Relaxed structures: Fr4IrO4

One point defect at a time was put into Fr4IrO4: O vacancy; Fr vacancy (4-fold site). The perfect cell has 36 atoms. Its lattice was held, and the atoms relaxed.

Fr4IrO4 (C2/m), spin-polarized, not the ground state, relaxed in r2SCAN:
{"group": "C2/m", "cell": {"a": 10.822, "b": 6.811, "c": 6.965, "beta": 110.87}, "sites": [["Fr", "4i", 0.1122, 0.5, 0.8411], ["Fr", "4i", 0.1905, 0, 0.5823], ["Ir", "2a", 0, 0, 0], ["O", "8j", 0.1098, 0.1993, 0.1728]]}

Fr4IrO4 (C2/m), spin-polarized, not the ground state, relaxed in r2SCAN+D3(BJ):
{"group": "C2/m", "cell": {"a": 10.725, "b": 6.783, "c": 6.904, "beta": 110.29}, "sites": [["Fr", "4i", 0.1123, 0.5, 0.8387], ["Fr", "4i", 0.1903, 0, 0.5834], ["Ir", "2a", 0, 0, 0], ["O", "8j", 0.1099, 0.1998, 0.1735]]}

Fr4IrO4 (C2/m), spin-polarized, not the ground state, relaxed in HISS:
{"group": "C2/m", "cell": {"a": 10.784, "b": 6.768, "c": 6.967, "beta": 111.36}, "sites": [["Fr", "4i", 0.1121, 0.5, 0.8429], ["Fr", "4i", 0.1915, 0, 0.5814], ["Ir", "2a", 0, 0, 0], ["O", "8j", 0.1089, 0.198, 0.1719]]}

Fr4IrO4 (C2/m), spin-polarized, not the ground state, relaxed in HSE06:
{"group": "C2/m", "cell": {"a": 10.962, "b": 6.794, "c": 7.111, "beta": 112.45}, "sites": [["Fr", "4i", 0.1117, 0.5, 0.8498], ["Fr", "4i", 0.1912, 0, 0.5744], ["Ir", "2a", 0, 0, 0], ["O", "8j", 0.1092, 0.1985, 0.1728]]}

A neutral O vacancy in Fr4IrO4 (C2/m), 36-atom cell, spin-polarized, not the ground state, relaxed in r2SCAN:
35
Lattice="2.3462 6.8105 -6.5576 2.3462 -6.8105 -6.5576 -10.8193 0 0.2238" pbc="T T T"
Fr -2.415 0.03 -12.018
Fr 1.649 0.001 -10.137
Fr -5.394 -0.052 -9.192
Fr -0.067 3.405 -9.162
Fr -0.084 -3.404 -8.97
O -3.988 2.016 -7.773
O 1.42 -1.457 -7.687
O 1.504 5.473 -7.654
O 1.454 -5.435 -7.605
O -3.793 -4.791 -7.56
O 1.521 1.351 -7.644
Fr -6.957 -3.364 -7.48
O -3.812 -2.077 -7.549
Fr -6.878 3.327 -7.457
O -3.738 4.705 -7.546
Fr -1.414 -0.068 -7.447
Ir 2.338 -0.01 -6.561
Ir -3.099 3.207 -6.584
Ir -3.064 -3.43 -6.416
Fr -4.8 -0.013 -5.452
Fr 0.953 3.334 -5.452
Fr 0.812 -3.337 -5.37
O -7.617 -5.445 -5.299
O -2.337 -4.797 -5.271
O -2.313 -2.068 -5.289
O -7.641 -1.369 -5.286
O -7.604 5.468 -5.325
O -7.589 1.429 -5.208
O -2.1 2.521 -5.219
Fr -6.065 -3.386 -3.78
Fr -0.769 0.026 -3.712
Fr -6.073 3.374 -3.703
Fr -7.783 0.004 -2.674
Fr -3.787 0.043 -0.875
Ir -0.006 0.011 -0.022

A neutral O vacancy in Fr4IrO4 (C2/m), 36-atom cell, spin-polarized, not the ground state, relaxed in PBEsol:
35
Lattice="2.2993 6.7114 -6.4619 2.2993 -6.7114 -6.4619 -10.6846 0 0.1914" pbc="T T T"
Fr -2.424 0.024 -11.835
Fr 1.569 0.023 -10.065
Fr -5.398 -0.059 -9.093
Fr -0.102 3.376 -9.066
Fr -0.11 -3.354 -8.826
O -3.992 1.964 -7.661
O 1.499 1.355 -7.577
O 1.451 5.376 -7.56
O 1.409 -5.312 -7.514
O -3.796 -4.745 -7.471
O -3.78 -2.022 -7.483
O 1.439 -1.382 -7.539
O -3.755 4.649 -7.457
Fr -6.853 -3.373 -7.373
Fr -6.813 3.342 -7.377
Fr -1.447 -0.047 -7.349
Ir 2.294 -0.008 -6.467
Ir -3.104 3.159 -6.485
Ir -3.026 -3.377 -6.352
Fr -4.72 -0.062 -5.4
Fr 0.891 3.34 -5.413
Fr 0.795 -3.353 -5.277
O -7.514 5.341 -5.254
O -7.527 -5.353 -5.228
O -2.275 -4.742 -5.22
O -2.255 -2.003 -5.239
O -7.564 -1.37 -5.203
O -7.557 1.36 -5.196
O -2.096 2.505 -5.118
Fr -6.001 -3.356 -3.725
Fr -0.726 0.038 -3.654
Fr -5.998 3.331 -3.664
Fr -7.663 -0.013 -2.594
Fr -3.745 0.032 -0.896
Ir -0.006 0.008 -0.019

A neutral O vacancy in Fr4IrO4 (C2/m), 36-atom cell, spin-polarized, not the ground state, relaxed in r2SCAN+D3(BJ):
35
Lattice="2.2928 6.7832 -6.5125 2.2928 -6.7832 -6.5125 -10.724 0 0.1684" pbc="T T T"
Fr -2.447 0.02 -11.949
Fr 1.584 -0.004 -10.098
Fr -5.405 -0.05 -9.16
Fr -0.115 3.39 -9.112
Fr -0.133 -3.387 -8.927
O -3.984 2.006 -7.754
O 1.409 -5.406 -7.565
O 1.374 -1.454 -7.645
O 1.471 1.349 -7.603
O 1.456 5.445 -7.611
O -3.8 -4.778 -7.544
Fr -6.922 -3.356 -7.488
O -3.816 -2.065 -7.535
Fr -6.853 3.32 -7.467
O -3.744 4.695 -7.528
Fr -1.437 -0.062 -7.427
Ir -3.105 3.199 -6.562
Ir 2.284 -0.008 -6.517
Ir -3.07 -3.417 -6.4
Fr -4.779 -0.012 -5.436
Fr 0.897 3.33 -5.407
O -7.58 -5.418 -5.302
O -2.34 -4.783 -5.256
Fr 0.768 -3.328 -5.331
O -2.321 -2.054 -5.27
O -7.601 -1.364 -5.295
O -7.571 5.438 -5.328
O -7.555 1.428 -5.216
O -2.117 2.498 -5.196
Fr -6.026 -3.371 -3.797
Fr -0.773 0.028 -3.709
Fr -6.035 3.36 -3.723
Fr -7.735 0.003 -2.683
Fr -3.754 0.036 -0.907
Ir -0.005 0.011 -0.019

A neutral O vacancy in Fr4IrO4 (C2/m), 36-atom cell, spin-polarized, not the ground state, relaxed in HISS:
35
Lattice="2.3699 6.7679 -6.5517 2.3699 -6.7679 -6.5517 -10.7801 0 0.2769" pbc="T T T"
Fr -2.352 0.041 -11.998
Fr 1.696 0.005 -10.098
Fr -5.304 -0.059 -9.145
Fr -0.011 3.382 -9.146
Fr -0.03 -3.389 -8.946
O 1.445 -1.443 -7.683
O -3.935 1.997 -7.732
O 1.492 -5.411 -7.596
O 1.56 1.337 -7.631
O 1.54 5.452 -7.64
O -3.733 -4.756 -7.517
O -3.752 -2.077 -7.505
O -3.669 4.679 -7.5
Fr -6.91 -3.326 -7.409
Fr -1.37 -0.075 -7.413
Fr -6.819 3.291 -7.383
Ir 2.362 -0.011 -6.554
Ir -3.055 3.188 -6.559
Ir -3.022 -3.412 -6.381
Fr 0.997 3.296 -5.458
Fr 0.849 -3.302 -5.376
Fr -4.766 -0.016 -5.43
O -7.571 -5.423 -5.254
O -2.282 -2.069 -5.265
O -7.556 5.444 -5.28
O -2.312 -4.764 -5.247
O -7.595 -1.358 -5.23
O -2.066 2.526 -5.192
O -7.528 1.415 -5.145
Fr -6.038 -3.364 -3.724
Fr -0.775 0.027 -3.7
Fr -6.039 3.35 -3.656
Fr -7.741 0.01 -2.644
Fr -3.776 0.054 -0.838
Ir -0.005 0.011 -0.025

A neutral O vacancy in Fr4IrO4 (C2/m), 36-atom cell, spin-polarized, not the ground state, relaxed in HSE06:
35
Lattice="2.477 6.7936 -6.6659 2.477 -6.7936 -6.6659 -10.9551 0 0.3948" pbc="T T T"
Fr -2.26 0.047 -12.189
Fr 1.821 -0.008 -10.185
Fr -5.27 -0.058 -9.267
Fr 0.09 3.394 -9.307
Fr 0.063 -3.399 -9.086
O 1.528 -1.457 -7.787
O -3.928 2.006 -7.798
O 1.649 5.469 -7.771
O 1.587 -5.428 -7.715
O 1.659 1.341 -7.736
O -3.707 -4.78 -7.583
O -3.728 -2.083 -7.574
O -3.652 4.693 -7.58
Fr -1.324 -0.09 -7.457
Fr -6.973 -3.334 -7.407
Fr -6.855 3.292 -7.376
Ir 2.468 -0.015 -6.663
Ir -3.034 3.202 -6.622
Ir -3.002 -3.425 -6.436
Fr 1.094 3.306 -5.579
Fr 0.938 -3.311 -5.485
Fr -4.795 -0.026 -5.501
O -7.63 -5.436 -5.253
O -2.302 -4.786 -5.286
O -2.265 -2.072 -5.309
O -7.608 5.463 -5.281
O -7.655 -1.372 -5.226
O -2.023 2.595 -5.239
O -7.576 1.418 -5.141
Fr -6.094 -3.387 -3.676
Fr -0.776 0.033 -3.691
Fr -6.098 3.355 -3.607
Fr -7.828 0.014 -2.652
Fr -3.836 0.061 -0.747
Ir -0.001 0.01 -0.033

A neutral Fr vacancy (4-fold site) in Fr4IrO4 (C2/m), 36-atom cell, spin-polarized, not the ground state, relaxed in r2SCAN:
35
Lattice="2.3462 6.8105 -6.5576 2.3462 -6.8105 -6.5576 -10.8193 0 0.2238" pbc="T T T"
Fr -2.323 0 -11.861
Fr 1.96 0 -10.226
Fr -0.075 -3.394 -9.23
Fr -0.075 3.394 -9.23
O 1.547 -5.467 -7.741
O 1.547 5.467 -7.741
O 1.466 -1.349 -7.598
Fr -1.561 0 -7.563
O 1.466 1.349 -7.598
O -3.812 -4.797 -7.49
O -3.836 -2.121 -7.47
O -3.836 2.121 -7.47
O -3.812 4.797 -7.49
Fr -6.85 -3.261 -7.431
Fr -6.85 3.261 -7.431
Ir 2.248 0 -6.492
Ir -3.029 -3.451 -6.395
Ir -3.029 3.451 -6.395
Fr -4.788 0 -5.597
O -7.585 -5.469 -5.462
Fr 0.772 -3.448 -5.507
Fr 0.772 3.448 -5.507
O -7.585 5.469 -5.462
O -2.207 -4.79 -5.304
O -2.238 -2.089 -5.323
O -2.238 2.089 -5.323
O -2.207 4.79 -5.304
O -7.772 -1.358 -5.184
O -7.772 1.358 -5.184
Fr -0.689 0 -3.853
Fr -6.238 -3.572 -3.591
Fr -6.238 3.572 -3.591
Fr -7.757 0 -2.507
Fr -3.801 0 -0.906
Ir -10.766 0 0.086

A neutral Fr vacancy (4-fold site) in Fr4IrO4 (C2/m), 36-atom cell, spin-polarized, not the ground state, relaxed in r2SCAN+D3(BJ) (doubtful):
35
Lattice="2.2928 6.7832 -6.5125 2.2928 -6.7832 -6.5125 -10.724 0 0.1684" pbc="T T T"
Fr -2.365 0 -11.795
Fr 1.908 0 -10.164
Fr -0.121 -3.375 -9.173
Fr -0.121 3.375 -9.173
O 1.506 -5.443 -7.692
O 1.506 5.443 -7.692
O 1.41 -1.352 -7.557
Fr -1.576 0 -7.56
O 1.41 1.352 -7.557
O -3.812 -4.781 -7.481
O -3.84 -2.109 -7.458
O -3.84 2.109 -7.458
O -3.812 4.781 -7.481
Fr -6.825 -3.238 -7.45
Fr -6.825 3.238 -7.45
Ir -3.039 -3.436 -6.381
Ir 2.194 0 -6.445
Ir -3.039 3.436 -6.381
Fr -4.78 0 -5.565
O -7.552 -5.442 -5.457
Fr 0.727 -3.426 -5.454
Fr 0.727 3.426 -5.454
O -7.552 5.442 -5.457
O -2.225 -4.773 -5.286
O -2.252 -2.075 -5.307
O -2.252 2.075 -5.307
O -2.225 4.773 -5.286
O -7.729 -1.36 -5.187
O -7.729 1.36 -5.187
Fr -0.701 0 -3.85
Fr -6.189 -3.543 -3.62
Fr -6.189 3.543 -3.62
Fr -7.709 0 -2.533
Fr -3.764 0 -0.935
Ir -10.668 0 0.04
